Relaxed point defects in P2O3 (P21/m)

Each is one defect in a periodic cell, named by the atoms that it adds and removes. Nearby atoms may have rearranged, and its site needn't be the most stable one. Unless it was free, the lattice is the bulk crystal's, which may come from another functional.

One interstitial Al atom (AlO36P24, charge +2, atomic moments summing to 0.6 μB), loosely relaxed in r2SCAN+rVV10:
61
Lattice="-6.2175 7.6917 0.2087 2.0228 7.6917 -6.2859 -4.1947 -7.6917 -6.0771" pbc="T T T"
O -2.248 0.792 -11.196
O -4.607 0.831 -10.294
P -1.79 2.016 -10.309
O -4.568 3.341 -10.199
O -3.269 -1.897 -9.584
O -3.367 5.766 -9.444
P -5.781 9.467 -9.335
P -4.45 2.041 -9.199
P -7.837 5.778 -9.187
O -2.743 1.983 -9.046
P -4.403 -1.9 -8.4
O -1.475 4.597 -8.255
O -1.573 7.127 -8.321
P -4.448 5.765 -8.199
O -7.708 4.517 -8.132
O -7.695 7.05 -8.137
O -4.518 12.124 -7.77
O -3.859 -3.169 -7.49
O -3.851 -0.643 -7.487
O -3.897 7.064 -7.356
O -3.816 4.536 -7.295
P -2.299 -0.441 -6.926
P -2.348 7.339 -6.871
P -2.236 4.398 -6.801
P -8.615 -0.534 -6.669
P -8.535 4.314 -6.736
O -2.069 -1.919 -6.25
O -2.018 5.895 -6.168
O -6.319 1.794 -5.954
O -6.146 9.674 -5.957
O -8.266 -1.958 -5.928
P 0.316 8.349 -5.669
P -5.876 -4.064 -5.359
P -6.122 3.262 -5.365
P 0.28 3.43 -5.418
P -5.946 8.182 -5.316
P -6.246 0.31 -5.225
O -4.177 -4.374 -4.793
O -4.408 8.34 -4.702
O -4.401 10.874 -4.633
O -4.818 0.496 -4.471
O -4.739 3.143 -4.458
O -0.566 0.65 -4.116
O -7.338 0.556 -3.992
O -0.571 3.166 -4.028
O -7.048 3.079 -3.796
P -3.866 9.588 -3.765
P -4.007 1.612 -3.611
O -5.406 5.545 -3.289
P -3.738 -1.868 -3.05
P -3.751 5.728 -3.085
P -0.442 1.875 -3.025
Al -5.497 3.608 -2.676
O -5.015 9.549 -2.58
O -4.939 1.931 -2.379
P -6.749 5.876 -2.083
O -3.803 4.333 -1.968
O -3.628 6.915 -2.027
O -5.95 6.889 -1.08
P -3.962 4.193 -0.276
O -1.844 2.167 0.004

One interstitial Al atom (AlO36P24, charge -3), loosely relaxed in r2SCAN+rVV10:
61
Lattice="-6.2175 7.6917 0.2087 2.0228 7.6917 -6.2859 -4.1947 -7.6917 -6.0771" pbc="T T T"
P -3.974 3.54 -11.361
O -2.428 0.742 -11.018
O -2.447 3.23 -10.826
O -4.79 0.643 -10.214
P -1.909 1.927 -10.005
O -4.816 3.156 -9.99
O -3.848 -2.22 -9.391
P -4.702 1.825 -9.057
P -8.418 5.555 -9.005
O -3.054 1.822 -8.837
O -1.5 4.803 -8.64
O -1.671 7.374 -8.462
P -4.877 -2.251 -8.115
O -2.035 -0.942 -8.13
O -8.107 4.255 -8.069
O -7.296 -0.547 -7.841
O -4.779 -3.619 -7.541
O -3.751 4.568 -7.525
O -4.62 -0.992 -7.359
O -3.901 7.122 -7.35
P -2.146 4.454 -7.227
P -2.323 7.398 -7.013
O -3.742 12.532 -7.033
P -4.74 5.751 -6.807
P -8.295 -0.163 -6.58
P -2.519 -0.765 -6.523
P -8.52 3.889 -6.503
O -6.443 8.621 -6.493
O -1.938 5.895 -6.399
P -2.251 12.327 -6.438
O -2.755 -2.346 -6.126
O -5.984 2.572 -6.071
O -0.011 9.796 -6.101
P -5.901 10.11 -6.05
O -8.143 -1.537 -5.699
P -6.595 7.218 -5.615
P 0.221 8.281 -5.566
P -6.527 4.007 -5.517
O -4.406 9.763 -5.499
P -5.652 1.092 -5.387
O -0.485 2.622 -4.826
O -4.22 1.452 -4.714
Al -4.361 5.719 -4.475
O -3.866 7.509 -4.487
O -3.899 3.924 -4.423
O -0.768 0.196 -4.344
P -3.751 9.017 -4.151
O -6.633 1.148 -4.067
O -7.151 3.58 -4.028
O -5.096 -1.582 -3.948
P -3.757 2.6 -3.606
P -0.441 1.586 -3.543
P -3.689 -1.512 -3.443
O -5.492 5.734 -3.074
O -5.036 9.236 -3.12
P -6.741 2.368 -2.988
O -5.168 2.628 -2.69
P -2.82 5.762 -2.56
P -6.364 5.99 -1.823
O -3.367 4.632 -1.53
O -5.575 7.309 -1.13

One interstitial N atom (NO36P24, charge -1), loosely relaxed in r2SCAN+rVV10:
61
Lattice="-6.2175 7.6917 0.2087 2.0228 7.6917 -6.2859 -4.1947 -7.6917 -6.0771" pbc="T T T"
P -4.06 3.432 -11.491
O -2.459 0.699 -11.042
O -2.522 3.218 -10.959
O -4.835 0.604 -10.19
P -1.949 1.947 -10.093
O -4.915 3.109 -10.131
O -3.884 5.756 -9.87
O -3.215 -1.922 -9.538
P -4.734 1.846 -9.103
P -7.748 5.768 -9.103
P -4.739 9.657 -9.111
O -3.088 1.873 -8.913
P -4.672 5.747 -8.583
P -4.378 -1.939 -8.399
O -1.567 4.472 -8.37
O -1.603 7.06 -8.38
O -7.701 4.471 -8.083
O -7.699 7.028 -8.041
O -3.993 4.469 -7.639
O -4.02 7.035 -7.635
O -3.867 -3.209 -7.479
O -3.869 -0.697 -7.441
P -2.521 7.229 -7.051
P -2.497 4.304 -7.049
P -2.335 -0.492 -6.861
P -8.548 4.26 -6.696
P -8.458 -0.455 -6.635
O -2.285 5.769 -6.331
O -2.093 -1.972 -6.206
O -0.065 9.654 -6.162
O -8.289 -1.929 -5.959
O -6.245 1.833 -5.954
O -6.291 9.626 -5.982
P 0.155 3.412 -5.516
P 0.185 8.166 -5.536
P -6.011 3.318 -5.326
P -6.063 8.159 -5.295
P -6.057 0.364 -5.194
O -4.505 10.872 -4.754
O -4.477 3.12 -4.73
O -4.518 8.352 -4.736
O -4.526 0.598 -4.649
O -0.66 0.692 -4.094
O -0.651 3.205 -4.092
O -6.857 3.193 -3.921
O -6.929 0.695 -3.845
P -3.966 1.871 -3.781
P -3.955 9.618 -3.849
O -5.258 5.77 -3.208
P -3.104 -1.922 -3.023
P -0.513 1.943 -3.04
P -3.582 5.752 -3.026
N -1.525 -1.897 -2.589
O -5.114 1.946 -2.61
O -5.079 9.622 -2.645
O -3.474 4.49 -1.975
P -6.313 5.776 -2.011
O -3.46 7.016 -1.976
O -5.821 7.024 -1.152
O -5.848 4.526 -1.145
P -4.29 4.293 -0.563

One interstitial N atom (NO36P24, charge +1), loosely relaxed in r2SCAN+rVV10:
61
Lattice="-6.2175 7.6917 0.2087 2.0228 7.6917 -6.2859 -4.1947 -7.6917 -6.0771" pbc="T T T"
P -4.043 3.315 -11.568
O -2.574 0.561 -10.953
P -1.906 1.856 -10.171
O -4.765 3.238 -10.092
O -4.871 0.734 -9.904
O -2.334 5.73 -9.576
O -3.386 -1.914 -9.5
P -4.719 9.516 -9.2
P -7.95 5.766 -9.117
P -4.59 2.053 -8.952
O -2.933 1.981 -8.896
P -3.891 5.761 -8.781
P -1.027 5.75 -8.724
P -4.506 -1.896 -8.293
O -7.808 4.515 -8.056
O -7.781 7.028 -8.075
O -1.167 4.505 -7.786
O -3.636 7.028 -7.783
O -1.156 7.044 -7.85
O -3.645 4.54 -7.721
O -3.952 -3.152 -7.39
O -3.929 -0.631 -7.417
P -2.378 -0.432 -6.87
P -8.816 -0.559 -6.761
P -2.395 4.326 -6.658
P -2.384 7.284 -6.727
P -8.621 4.321 -6.637
O -2.16 -1.896 -6.171
O -6.389 1.796 -6.077
O -0.2 9.51 -6.051
O -2.354 5.821 -6.003
O -6.298 9.8 -5.873
P -6.089 0.35 -5.378
P -6.154 3.282 -5.418
P 0.141 3.511 -5.262
P 0.028 8.089 -5.262
P -6.059 8.286 -5.298
O -4.543 0.597 -4.865
O -4.585 3.111 -4.899
O -4.5 -4.614 -4.829
O -4.511 8.446 -4.715
O -4.528 10.96 -4.543
O -0.664 0.696 -4.091
P -3.986 1.871 -3.989
O -6.922 3.063 -3.986
O -6.876 0.548 -3.95
O -0.683 3.201 -3.882
P -3.968 9.643 -3.714
O -5.399 5.719 -3.468
N -1.692 -1.974 -3.186
P -3.711 5.707 -3.112
P -0.542 1.864 -2.936
O -5.083 1.871 -2.763
O -5.109 9.552 -2.529
P -6.495 5.699 -2.357
O -3.721 4.426 -2.095
O -3.726 6.946 -2.045
O -6.163 4.439 -1.468
O -6.158 6.915 -1.41
P -4.629 4.186 -0.751
O -4.493 5.643 -0.028

One interstitial N atom (NO36P24, charge -2, atomic moments summing to 0.5 μB), loosely relaxed in r2SCAN+rVV10:
61
Lattice="-6.2175 7.6917 0.2087 2.0228 7.6917 -6.2859 -4.1947 -7.6917 -6.0771" pbc="T T T"
P -4.05 3.446 -11.507
O -2.472 0.719 -11.023
O -2.519 3.236 -10.959
O -4.863 0.644 -10.214
O -4.924 3.147 -10.159
P -1.971 1.968 -10.071
O -3.86 5.796 -9.858
O -3.302 -1.867 -9.507
P -4.77 1.881 -9.121
P -7.883 5.883 -9.069
P -4.725 9.697 -9.117
O -3.124 1.912 -8.914
P -4.653 5.815 -8.575
O -1.584 4.475 -8.389
O -1.529 7.05 -8.377
P -4.479 -1.857 -8.329
O -7.761 4.616 -8.019
O -7.773 7.16 -8.027
O -4 4.517 -7.627
O -3.948 7.091 -7.636
O -3.913 -3.148 -7.42
O -4.043 -0.632 -7.448
P -2.505 4.314 -7.055
P -2.456 7.236 -7.047
P -2.237 -0.314 -6.75
P -8.455 -0.467 -6.605
P -8.61 4.399 -6.632
O -2.245 5.77 -6.331
O -0.047 9.672 -6.185
O -2.153 -1.839 -6.136
O -6.221 9.433 -6.095
O -6.246 1.857 -5.968
O -8.25 -1.941 -5.932
P 0.195 3.218 -5.621
P 0.178 8.189 -5.536
P -5.993 3.346 -5.351
P -6.153 7.922 -5.433
P -6.065 0.389 -5.201
O -4.505 10.774 -4.799
O -4.461 3.124 -4.748
O -4.385 8.255 -4.709
O -4.539 0.603 -4.646
O -0.655 0.5 -4.177
O -0.673 3.014 -4.231
O -6.828 3.224 -3.937
P -3.932 9.507 -3.871
O -6.931 0.735 -3.846
P -3.954 1.875 -3.8
O -5.234 5.74 -3.171
P -0.523 1.778 -3.147
P -3.04 -1.936 -3.012
P -3.551 5.765 -3.007
O -5.122 9.535 -2.685
O -5.099 1.973 -2.624
N -1.496 -1.979 -2.517
P -6.273 5.736 -1.967
O -3.438 4.498 -1.947
O -3.45 7.014 -1.936
O -5.798 4.487 -1.104
O -5.818 6.993 -1.103
P -4.238 4.275 -0.533

One interstitial N atom (NO36P24, atomic moments summing to 0.6 μB), loosely relaxed in r2SCAN+rVV10:
61
Lattice="-6.2175 7.6917 0.2087 2.0228 7.6917 -6.2859 -4.1947 -7.6917 -6.0771" pbc="T T T"
P -4.056 3.346 -11.556
O -2.458 0.639 -11.03
O -2.52 3.161 -11.003
O -4.834 0.563 -10.19
O -4.908 3.074 -10.179
P -1.947 1.91 -10.105
O -3.982 5.748 -9.894
O -3.222 -1.932 -9.56
P -4.74 1.825 -9.127
P -7.802 5.767 -9.102
P -4.744 9.67 -9.123
O -3.092 1.865 -8.927
P -4.516 5.74 -8.513
P -4.388 -1.945 -8.398
O -1.624 4.465 -8.394
O -1.664 7.049 -8.401
O -7.685 4.493 -8.069
O -7.695 7.026 -8.05
O -4.024 4.483 -7.636
O -4.055 7 -7.625
O -3.855 -3.205 -7.485
O -3.87 -0.69 -7.469
P -2.452 4.274 -7.039
P -2.478 7.227 -7.037
P -2.345 -0.469 -6.868
P -8.545 4.276 -6.676
P -8.435 -0.456 -6.629
O -2.293 5.752 -6.348
O -2.113 -1.945 -6.201
O -0.062 9.563 -6.189
O -8.245 -1.931 -5.956
O -6.256 1.931 -5.974
O -6.3 9.621 -5.967
P 0.17 3.401 -5.502
P 0.196 8.093 -5.523
P -6.056 0.46 -5.258
P -6.024 3.399 -5.299
P -6.076 8.155 -5.274
O -4.495 10.866 -4.754
O -4.524 0.663 -4.695
O -4.488 3.187 -4.717
O -4.521 8.341 -4.74
O -0.662 0.689 -4.07
O -0.635 3.206 -4.079
O -6.919 0.726 -3.886
O -6.868 3.232 -3.901
P -3.966 1.918 -3.795
P -3.947 9.603 -3.849
O -5.295 5.778 -3.186
P -3.048 -1.927 -3.022
P -0.499 1.946 -3.02
P -3.609 5.763 -3.032
O -5.118 1.954 -2.621
O -5.064 9.618 -2.641
N -1.539 -1.894 -2.466
O -3.483 4.499 -1.989
P -6.302 5.782 -1.957
O -3.464 7.023 -1.985
O -5.835 4.528 -1.109
O -5.815 7.029 -1.107
P -4.263 4.291 -0.558

One interstitial N atom (NO36P24, charge +3), loosely relaxed in r2SCAN+rVV10:
61
Lattice="-6.2175 7.6917 0.2087 2.0228 7.6917 -6.2859 -4.1947 -7.6917 -6.0771" pbc="T T T"
P -3.962 3.283 -11.365
O -2.492 0.473 -11.028
O -2.414 3.001 -10.872
O -4.833 0.485 -10.092
P -1.868 1.665 -10.071
O -4.753 3.012 -9.935
O -3.258 -2.297 -9.417
O -3.289 5.625 -9.444
P -4.606 1.676 -8.969
P -7.848 5.297 -8.991
P -4.728 9.865 -8.998
O -2.951 1.616 -8.83
O -1.193 4.545 -8.533
P -4.442 -2.422 -8.292
O -1.568 7.035 -8.273
O -7.795 3.794 -8.211
P -4.316 5.401 -8.186
O -7.687 6.229 -7.66
O -3.983 -3.915 -7.635
O -3.416 4.083 -7.407
P -1.907 4.312 -7.186
O -3.795 6.586 -7.202
O -3.848 -1.493 -7.077
P -8.692 0.529 -6.976
P -8.725 3.427 -6.996
P -2.271 7.092 -6.793
O -0.902 1.301 -6.641
P -2.334 -1.521 -6.478
N -8.575 1.983 -6.49
O -1.711 5.527 -6.251
P -8.386 -2.178 -6.104
P -0.825 2.739 -6.103
O -0.089 9.559 -6.061
O -8.328 -0.502 -5.862
O -8.391 4.518 -5.914
O -5.571 10.905 -5.844
O -5.729 2.557 -5.697
P -6.277 7.732 -5.503
P 0.146 8.062 -5.452
O -4.836 8.516 -5.399
P -5.666 0.993 -5.186
P -5.586 3.906 -4.791
P -4.468 10 -4.826
O -1.44 2.829 -4.69
O -0.749 0.429 -4.282
O -4.24 1.049 -4.34
O -4.184 3.55 -3.987
O -6.712 1.062 -3.913
O -6.661 3.568 -3.58
O -5.402 9.977 -3.5
P -0.758 1.829 -3.422
P -3.701 -1.753 -3.198
P -3.854 2.16 -3.176
O -5.181 6.127 -2.996
P -3.551 6.305 -2.807
O -5.166 2.058 -2.203
O -3.584 7.867 -2.13
P -6.369 6.253 -1.87
O -3.34 5.452 -1.427
O -5.959 7.831 -1.351
O -5.727 5.421 -0.633

One interstitial N atom (NO36P24, charge +2, atomic moments summing to 0.6 μB), loosely relaxed in r2SCAN+rVV10:
61
Lattice="-6.2175 7.6917 0.2087 2.0228 7.6917 -6.2859 -4.1947 -7.6917 -6.0771" pbc="T T T"
P -3.937 3.237 -11.561
O -2.562 0.465 -10.833
P -1.886 1.762 -10.062
O -4.704 3.211 -10.105
O -4.872 0.705 -9.85
O -2.334 5.765 -9.601
O -3.254 -2 -9.39
P -4.842 9.495 -9.253
P -7.833 5.824 -9.11
P -4.601 2.05 -8.935
O -2.945 1.94 -8.819
P -3.901 5.811 -8.849
P -1.05 5.769 -8.708
P -4.342 -2.036 -8.162
O -7.535 4.547 -8.026
O -7.688 7.06 -8.035
O -3.661 7.095 -7.861
O -1.226 4.532 -7.761
O -3.71 4.595 -7.776
O -1.177 7.067 -7.842
O -3.628 -3.273 -7.257
O -3.806 -0.761 -7.289
P -2.265 -0.406 -6.824
P -2.437 7.333 -6.762
P -2.497 4.379 -6.677
P -8.295 4.413 -6.636
O -6.698 1.796 -6.185
O -1.893 -1.888 -6.112
O -2.455 5.874 -6.029
O -0.119 9.428 -6.012
O -6.259 9.859 -5.836
P -6.232 0.351 -5.466
P -6.521 3.207 -5.477
P -6.037 8.341 -5.267
P 0.219 3.565 -5.221
P 0.043 8.016 -5.194
O -4.694 0.754 -5.061
O -4.951 3.257 -5.125
O -4.407 -4.722 -4.768
O -4.487 8.458 -4.708
O -4.447 10.977 -4.515
P -4.177 2.053 -4.208
O -0.633 0.749 -4.054
O -7.209 3.056 -4.059
O -6.974 0.545 -4.023
O -0.596 3.254 -3.828
P -3.906 9.64 -3.708
O -5.43 5.73 -3.469
N -1.714 -1.97 -3.165
P -3.745 5.702 -3.117
P -0.462 1.906 -2.893
O -5.219 1.998 -2.947
O -5.029 9.56 -2.503
P -6.514 5.688 -2.345
O -3.752 4.388 -2.141
O -3.74 6.906 -2.014
O -6.191 4.394 -1.504
O -6.171 6.876 -1.368
P -4.655 4.106 -0.8
P -4.636 7.048 -0.648
O -4.511 5.542 -0.031

One interstitial N atom (NO36P24, charge -3), loosely relaxed in r2SCAN+rVV10:
61
Lattice="-6.2175 7.6917 0.2087 2.0228 7.6917 -6.2859 -4.1947 -7.6917 -6.0771" pbc="T T T"
P -4.162 3.487 -11.6
O -2.538 0.779 -11.138
O -4.918 0.697 -10.349
P -2.12 1.998 -10.21
O -4.961 3.2 -10.215
N -6.902 9.73 -9.639
O -3.269 -1.75 -9.543
O -3.291 5.675 -9.467
P -1.636 5.637 -9.297
P -4.866 1.87 -9.191
P -5.345 9.637 -9.185
O -3.163 1.932 -9.03
P -7.911 5.999 -8.981
P -4.655 -1.778 -8.509
O -1.412 6.951 -8.361
P -4.4 5.844 -8.263
O -1.538 4.47 -8.139
O -7.781 7.288 -7.968
O -7.816 4.791 -7.862
O -4.555 -0.463 -7.777
O -3.779 7.153 -7.512
O -4.02 -2.94 -7.403
O -3.877 4.643 -7.268
P -2.246 7.39 -6.998
P -2.553 -3.067 -6.735
P -8.558 -0.551 -6.678
P -2.158 -0.046 -6.653
P -2.333 4.442 -6.695
O -0.086 9.738 -6.292
O -2.046 5.953 -6.168
O -2.354 -1.589 -6.057
O -6.134 9.389 -6.082
O -8.359 -2.03 -6.011
O -6.176 1.849 -5.874
P 0.1 8.245 -5.663
P -6.312 7.823 -5.555
P -5.847 10.83 -5.374
P -5.886 3.318 -5.186
P -5.993 0.384 -5.14
O -4.345 10.67 -4.808
O -4.62 -4.42 -4.745
O -4.397 3.089 -4.605
O -3.813 8.182 -4.631
O -4.507 0.523 -4.543
O -0.5 2.933 -4.204
O -6.788 8.096 -3.983
O -6.914 0.62 -3.809
O -6.788 3.199 -3.84
P -3.677 9.439 -3.81
P -3.744 1.801 -3.653
O -5.251 5.712 -3.288
P -0.374 1.673 -3.156
P -3.595 5.752 -3.096
O -4.983 9.379 -2.71
O -4.513 1.852 -2.353
P -6.405 5.658 -2.142
O -3.454 4.487 -2.031
O -3.507 6.967 -1.978
O -5.856 4.396 -1.248
O -5.909 6.909 -1.192
P -4.325 4.193 -0.69

One interstitial B atom (BO36P24, charge +3), loosely relaxed in r2SCAN+rVV10:
61
Lattice="-6.2175 7.6917 0.2087 2.0228 7.6917 -6.2859 -4.1947 -7.6917 -6.0771" pbc="T T T"
P -3.987 3.253 -11.515
O -2.391 0.639 -11.014
P -1.922 1.906 -10.183
O -4.758 0.648 -10.074
O -4.766 3.174 -10.139
O -3.456 -1.822 -9.554
O -3.375 5.887 -9.575
P -5.683 9.713 -9.365
P -7.95 5.789 -9.167
P -4.612 1.918 -9.035
O -2.912 1.955 -8.941
O -1.551 4.584 -8.402
P -4.494 5.828 -8.36
P -4.421 -1.809 -8.306
O -1.582 7.11 -8.265
O -7.914 4.498 -8.173
O -7.81 7.026 -8.083
O -4.31 11.984 -7.593
O -4.08 -3.113 -7.482
O -3.924 4.521 -7.546
O -3.975 -0.593 -7.411
O -3.947 7.06 -7.415
P -2.373 4.303 -6.988
P -2.409 7.233 -6.856
P -2.317 -0.484 -6.827
P -8.68 4.256 -6.753
P -8.304 -0.579 -6.698
O -2.209 -1.993 -6.237
O -2.163 5.74 -6.232
O -0.01 9.537 -6.139
O -7.98 -2.063 -5.978
O -6.48 1.761 -6.003
O -6.248 9.586 -5.971
P -6.348 3.306 -5.539
P 0.201 3.367 -5.486
P 0.188 8.047 -5.432
P -6.019 8.128 -5.271
P -6.173 0.428 -5.1
O -4.824 3.296 -5
O -4.451 -4.509 -4.797
O -4.482 8.304 -4.707
O -4.47 10.844 -4.715
O -4.792 0.867 -4.354
O -0.632 0.633 -4.074
O -7.257 3.194 -4.084
O -0.627 3.165 -4.064
P -4.072 2.279 -3.949
O -7.253 0.689 -3.832
P -3.935 9.58 -3.818
P -3.741 -1.78 -3.097
O -5.289 5.124 -3.051
P -0.487 1.892 -3.027
P -2.52 5.774 -2.866
O -5.003 2.672 -2.622
O -5.056 9.577 -2.606
B -5.48 3.918 -2.35
P -6.496 5.786 -2.078
O -3.144 6.958 -1.963
O -2.718 4.459 -1.869
O -5.596 6.818 -1.18
P -3.49 4.202 -0.485

One interstitial B atom (BO36P24, charge +1), loosely relaxed in r2SCAN+rVV10:
61
Lattice="-6.2175 7.6917 0.2087 2.0228 7.6917 -6.2859 -4.1947 -7.6917 -6.0771" pbc="T T T"
P -3.573 0.859 -11.657
P -4.047 3.834 -11.298
O -2.179 0.789 -10.8
O -4.636 0.848 -10.393
O -1.257 3.056 -10.207
O -4.918 3.31 -10.015
P -1.666 1.668 -9.513
P -4.69 1.932 -9.155
P -2.329 5.402 -9.128
O -3.837 5.868 -9.129
O -3.295 -2.765 -8.962
O -3.094 2.121 -8.847
P -4.396 -1.7 -8.404
P -8.101 4.433 -8.059
O -3.397 -0.481 -7.954
O -2.102 4.557 -7.824
P -4.56 6.649 -7.801
O -7.486 5.89 -7.656
O -3.443 7.838 -7.635
P -1.81 7.723 -7.511
P -1.99 -0.543 -7.106
O -4.604 -2.343 -6.866
O -8.755 3.966 -6.556
O -4.041 5.612 -6.635
O -6.547 1.623 -6.44
O -1.721 6.558 -6.368
P -2.511 5.123 -6.273
P -6 3.117 -6.072
O -6.053 9.497 -6.15
P -3.402 -2.726 -5.91
O -5.665 -5.258 -5.796
O -2.541 -1.418 -5.756
O -4.431 2.78 -5.706
P 0.292 3.274 -5.629
P -6.387 0.263 -5.549
P -5.827 8.047 -5.431
O -4.761 0.332 -5.233
O -4.346 8.275 -4.76
O -4.431 10.791 -4.757
P -3.922 1.627 -4.642
O -6.63 3.26 -4.567
B -4.117 -3.53 -4.315
O -0.661 2.995 -4.317
O -6.96 0.789 -4.108
O -6.774 8.179 -4.111
P -3.91 9.545 -3.805
O -5.169 5.592 -3.498
O -4.86 1.993 -3.355
P -0.561 1.75 -3.252
P -6.517 2.175 -3.326
P -3.573 5.741 -3.142
O -5.156 9.513 -2.714
O -3.539 -0.946 -2.607
P -6.409 5.479 -2.408
O -3.367 4.506 -2.076
O -3.631 6.989 -2.078
O -5.806 4.266 -1.475
O -6.059 6.779 -1.471
P -4.307 4.181 -0.756
P -4.602 7.1 -0.744
O -4.348 5.651 -0.033

One interstitial B atom (BO36P24, charge -1), loosely relaxed in r2SCAN+rVV10:
61
Lattice="-6.2175 7.6917 0.2087 2.0228 7.6917 -6.2859 -4.1947 -7.6917 -6.0771" pbc="T T T"
O -3.685 2.199 -12.11
P -3.951 3.651 -11.351
O -2.302 0.594 -10.715
O -4.786 0.693 -10.387
O -4.933 3.178 -10.103
O -1.325 2.795 -10.017
O -3.343 -2.229 -9.404
P -1.809 1.431 -9.373
P -4.848 1.818 -9.19
P -2.358 5.187 -9.199
O -3.865 5.663 -9.206
P -7.908 5.424 -9.061
O -3.263 1.891 -8.765
O -7.683 3.881 -8.626
P -4.485 -1.98 -8.262
P -4.61 6.47 -7.878
O -2.136 4.399 -7.847
O -3.494 7.665 -7.771
O -3.825 -0.659 -7.551
O -7.742 6.074 -7.566
P -1.869 7.557 -7.629
O -4.168 -3.113 -7.132
P -2.356 -0.627 -6.769
P -8.644 -0.503 -6.81
O -4.073 5.476 -6.7
O -1.761 6.435 -6.451
P -2.54 5.004 -6.324
O -6.555 1.958 -6.234
O -8.377 -1.971 -6.14
O -6.023 9.559 -6.106
P -3.019 -3.303 -5.928
P -6.196 3.462 -5.676
O -2.665 -1.709 -5.586
P 0.275 3.307 -5.616
P -6.247 0.522 -5.518
P 0.52 8.343 -5.524
P -5.691 8.033 -5.413
O -4.586 3.185 -5.303
O -4.655 0.696 -5.134
O -4.283 8.13 -4.879
O -4.438 10.972 -4.737
P -3.957 1.987 -4.388
B -4.102 -3.785 -4.337
O -0.643 3.068 -4.272
O -6.805 3.336 -4.149
O -6.904 0.812 -4.04
O -6.678 8.248 -4.025
O -5.222 5.721 -3.451
P -3.786 10.178 -3.437
P -0.503 1.807 -3.22
P -3.595 5.85 -3.204
P -6.602 2.12 -3.064
O -4.941 2.091 -3.08
O -3.583 -1.144 -2.682
O -5.127 9.71 -2.613
P -6.406 5.66 -2.314
O -3.421 4.561 -2.164
O -3.557 7.064 -2.104
O -5.822 4.414 -1.408
O -5.949 6.925 -1.368
P -4.279 4.253 -0.8

One interstitial B atom (BO36P24, charge -2, atomic moments summing to 0.5 μB), loosely relaxed in r2SCAN+rVV10:
61
Lattice="-6.2175 7.6917 0.2087 2.0228 7.6917 -6.2859 -4.1947 -7.6917 -6.0771" pbc="T T T"
O -3.937 2.182 -12.285
O -2.242 0.72 -11.128
O -4.634 0.792 -10.299
O -4.743 3.304 -10.15
O -3.514 -1.967 -9.659
P -1.61 1.358 -9.711
O -3.479 5.876 -9.495
P -7.987 5.814 -9.374
P -4.542 2.019 -9.194
P -4.993 9.776 -9.184
O -2.927 2.032 -8.937
P -4.543 -2.101 -8.434
O -1.573 4.551 -8.442
O -1.563 7.06 -8.424
B -7.737 7.438 -8.445
O -7.755 4.534 -8.285
P -4.492 5.833 -8.218
O -3.901 -3.416 -7.677
O -4.085 -0.94 -7.36
O -3.846 4.562 -7.376
O -1.775 0.017 -7.276
O -3.841 7.069 -7.344
P -2.263 4.335 -6.979
P -2.232 7.275 -6.963
P -8.565 4.116 -6.939
P -8.485 -0.42 -6.759
O -2.193 -2.225 -6.259
P -2.808 -0.709 -6.314
O -1.948 5.793 -6.292
O -6.035 9.434 -6.051
O -8.274 -1.846 -6.014
O -6.293 1.921 -6.011
P 0.304 3.235 -5.6
P 0.423 8.385 -5.625
P -6.078 3.414 -5.372
P -5.921 -3.966 -5.293
P -5.785 7.979 -5.322
P -6.175 0.486 -5.237
O -4.495 -3.747 -4.855
O -4.575 3.184 -4.705
O -4.286 8.274 -4.684
O -4.405 10.783 -4.748
O -4.692 0.691 -4.572
O -0.598 3.014 -4.24
O -7 3.294 -4.016
O -6.714 8.205 -3.971
O -7.089 0.77 -3.91
P -3.836 9.58 -3.786
P -4.136 1.956 -3.693
O -5.249 5.711 -3.269
P -3.845 -1.919 -3.231
P -0.46 1.794 -3.142
P -3.599 5.676 -3.069
O -5.042 9.54 -2.67
O -5.342 2.038 -2.6
P -6.396 5.766 -2.08
O -3.45 6.985 -2.071
O -3.5 4.461 -1.971
O -5.826 7.075 -1.253
O -5.864 4.569 -1.119
P -4.286 4.325 -0.521

One interstitial B atom (BO36P24, atomic moments summing to 0.6 μB), loosely relaxed in r2SCAN+rVV10:
61
Lattice="-6.2175 7.6917 0.2087 2.0228 7.6917 -6.2859 -4.1947 -7.6917 -6.0771" pbc="T T T"
P -4.02 3.411 -11.38
O -2.518 0.61 -11.018
O -2.477 3.128 -10.843
O -4.897 0.61 -10.177
P -1.952 1.8 -10.031
O -4.85 3.116 -9.991
O -3.302 5.691 -9.563
O -3.503 -1.797 -9.266
P -1.666 5.675 -9.303
P -4.878 9.547 -9.274
P -4.732 1.785 -9.032
P -8.088 5.676 -8.992
O -3.082 1.75 -8.845
P -4.488 5.736 -8.422
O -1.558 6.977 -8.3
O -1.575 4.458 -8.195
P -4.525 -1.643 -7.973
O -8.028 4.381 -7.966
O -7.682 6.869 -7.922
O -3.959 7.028 -7.544
O -3.974 4.508 -7.444
O -4.113 -2.995 -7.167
O -3.725 -0.489 -7.121
P -8.42 -0.466 -7.015
P -2.436 7.256 -6.94
P -2.457 4.31 -6.821
P -2.158 -0.527 -6.668
P -8.759 4.228 -6.499
O -6.501 2.008 -6.186
O -2.259 5.811 -6.173
O -8.226 -1.806 -6.094
O -0.068 9.682 -6.094
O -2.123 -2.02 -6.007
O -6.287 9.599 -5.953
P -5.982 0.625 -5.491
P -6.644 3.493 -5.541
P 0.131 8.166 -5.512
P 0.102 3.356 -5.418
P -5.989 8.112 -5.315
O -4.507 1.145 -4.928
O -4.448 8.378 -4.758
O -4.563 10.893 -4.672
O -4.349 3.559 -4.291
O -6.848 0.635 -4.096
O -0.598 0.554 -4.108
O -7.145 3.122 -4.007
O -0.702 3.061 -4.015
P -3.943 9.628 -3.814
P -3.995 2.055 -3.682
B -4.476 4.808 -3.738
O -5.693 5.44 -3.605
P -0.499 1.77 -3.003
P -2.837 5.462 -2.985
O -5.27 1.942 -2.673
O -5.07 9.534 -2.623
O -3.332 6.868 -2.256
P -6.433 5.595 -2.143
O -3.056 4.35 -1.735
O -5.748 6.936 -1.52
O -5.603 4.435 -1.318
P -4.156 4.337 -0.516
